Relaxed crystal structures

Zr2N2Te (P-3m1), relaxed in HSE06:
{"group": "P-3m1", "cell": {"a": 3.681, "c": 7.045}, "sites": [["Zr", "2d", "1/3", "2/3", 0.3194], ["N", "2d", "1/3", "2/3", 0.625], ["Te", "1a", 0, 0, 0]]}

Li2SrZr2N4 (R-3m), relaxed in HSE06:
{"group": "R-3m", "cell": {"a": 3.316, "c": 33.891}, "sites": [["Sr", "3a", 0, 0, 0], ["Zr", "6c", 0, 0, 0.4209], ["Li", "6c", 0, 0, 0.1849], ["N", "6c", 0, 0, 0.281], ["N", "6c", 0, 0, 0.1224]]}

NaLaZr2N4 (R-3m), relaxed in HSE06:
{"group": "R-3m", "cell": {"a": 3.371, "c": 34.329}, "sites": [["La", "3a", 0, 0, 0], ["Na", "3b", 0, 0, 0.5], ["Zr", "6c", 0, 0, 0.2455], ["N", "6c", 0, 0, 0.3798], ["N", "6c", 0, 0, 0.1146]]}

RbZr2N3 (P-3m1), relaxed in HSE06:
{"group": "P-3m1", "cell": {"a": 3.299, "c": 9.358}, "sites": [["Rb", "1a", 0, 0, 0], ["Zr", "2d", "1/3", "2/3", 0.6518], ["N", "2d", "1/3", "2/3", 0.2462], ["N", "1b", 0, 0, 0.5]]}

NaZr2N3 (P-3m1), relaxed in HSE06:
{"group": "P-3m1", "cell": {"a": 3.267, "c": 8.342}, "sites": [["Na", "1a", 0, 0, 0], ["Zr", "2d", "1/3", "2/3", 0.671], ["N", "2d", "1/3", "2/3", 0.2131], ["N", "1b", 0, 0, 0.5]]}

La2Zr3N6 (C2/m), relaxed in HSE06:
{"group": "C2/m", "cell": {"a": 5.756, "b": 9.9, "c": 6.189, "beta": 108.16}, "sites": [["Zr", "2b", 0, 0.5, 0], ["Zr", "4g", 0, 0.1647, 0], ["La", "4h", 0, 0.3325, 0.5], ["N", "4i", 0.2487, 0, 0.1925], ["N", "8j", 0.2247, 0.3229, 0.2066]]}

NaSr2Zr2TaN6 (C2/m), relaxed in HSE06:
{"group": "C2/m", "cell": {"a": 5.675, "b": 9.793, "c": 6.169, "beta": 108.19}, "sites": [["Ta", "2b", 0, 0.5, 0], ["Zr", "4g", 0, 0.1656, 0], ["Na", "2c", 0, 0, 0.5], ["Sr", "4h", 0, 0.3331, 0.5], ["N", "4i", 0.2476, 0, 0.191], ["N", "8j", 0.2248, 0.338, 0.1957]]}

Sr2HfZrN4 (R-3m), relaxed in HSE06:
{"group": "R-3m", "cell": {"a": 3.349, "c": 35.384}, "sites": [["Zr", "3a", 0, 0, 0], ["Hf", "3b", 0, 0, 0.5], ["Sr", "6c", 0, 0, 0.2498], ["N", "6c", 0, 0, 0.3667], ["N", "6c", 0, 0, 0.1336]]}
